Relaxed structures: NaOsOCl4

Sheets with different numbers of (100) layers were taken from layered NaOsOCl4, stacked as in the bulk. Indices refer to the conventional cell of the ordered crystal (C2/m). Each sheet stands free in vacuum, and its atoms and in-plane lattice relaxed.

NaOsOCl4 (C2/m), spin-polarized, relaxed in r2SCAN+D3(BJ) (VASP):
{"group": "C2/m", "cell": {"a": 12.172, "b": 3.677, "c": 6.777, "beta": 107.23}, "sites": [["Cl", "4i", 0.1358, 0.5, 0.3166], ["Cl", "4i", 0.1431, 0.5, 0.8199], ["Na", "2a", 0, 0, 0], ["O", "2c", 0, 0, 0.5], ["Os", "2d", 0, 0.5, 0.5]]}

A sheet of NaOsOCl4 (C2/m), 1 layer, spin-polarized, relaxed in rev-vdW-DF2 (VASP):
7
Lattice="6.8091 0 0 0 3.6846 0 0 0 16.3062" pbc="T T F"
Cl 1.696 1.842 6.524
Cl 5.092 1.842 6.504
Na 0 0 8.153
O 3.405 0 8.153
Os 3.405 1.842 8.153
Cl 1.717 1.842 9.802
Cl 5.113 1.842 9.782

A sheet of NaOsOCl4 (C2/m), 1 layer, spin-polarized, relaxed in r2SCAN+D3(BJ) (VASP):
7
Lattice="6.7742 0 0 0 3.6628 0 0 0 16.3062" pbc="T T F"
Cl 1.696 1.831 6.523
Cl 5.078 1.831 6.523
Na 0 0 8.153
O 3.387 0 8.153
Os 3.387 1.831 8.153
Cl 1.697 1.831 9.784
Cl 5.078 1.831 9.783

A sheet of NaOsOCl4 (C2/m), 2 layers, spin-polarized, relaxed in rev-vdW-DF2 (VASP):
14
Lattice="6.8132 0 0 0 3.686 0 0 0 22.0888" pbc="T T F"
Cl 1.682 1.843 6.521
Cl 5.072 1.843 6.477
O 3.399 0 8.148
Na 6.799 0 8.106
Os 3.401 1.843 8.145
Cl 5.128 1.843 9.747
Cl 1.714 1.843 9.796
Cl 0.042 0 12.292
Cl 3.442 0 12.342
Os 5.168 0 13.944
O 5.171 1.843 13.941
Na 1.771 1.843 13.983
Cl 0.074 0 15.568
Cl 3.498 0 15.611

A sheet of NaOsOCl4 (C2/m), 2 layers, spin-polarized, relaxed in r2SCAN+D3(BJ) (VASP):
14
Lattice="6.7811 0 0 0 3.664 0 0 0 22.0888" pbc="T T F"
Cl 1.66 1.832 6.519
Cl 5.039 1.832 6.466
O 3.377 0 8.127
Na 6.769 0 8.12
Os 3.38 1.832 8.125
Cl 5.1 1.832 9.716
Cl 1.707 1.832 9.776
Cl 0.04 0 12.313
Cl 3.429 0 12.372
Os 5.149 0 13.964
Na 1.76 1.832 13.969
O 5.152 1.832 13.962
Cl 0.088 0 15.569
Cl 3.49 0 15.623
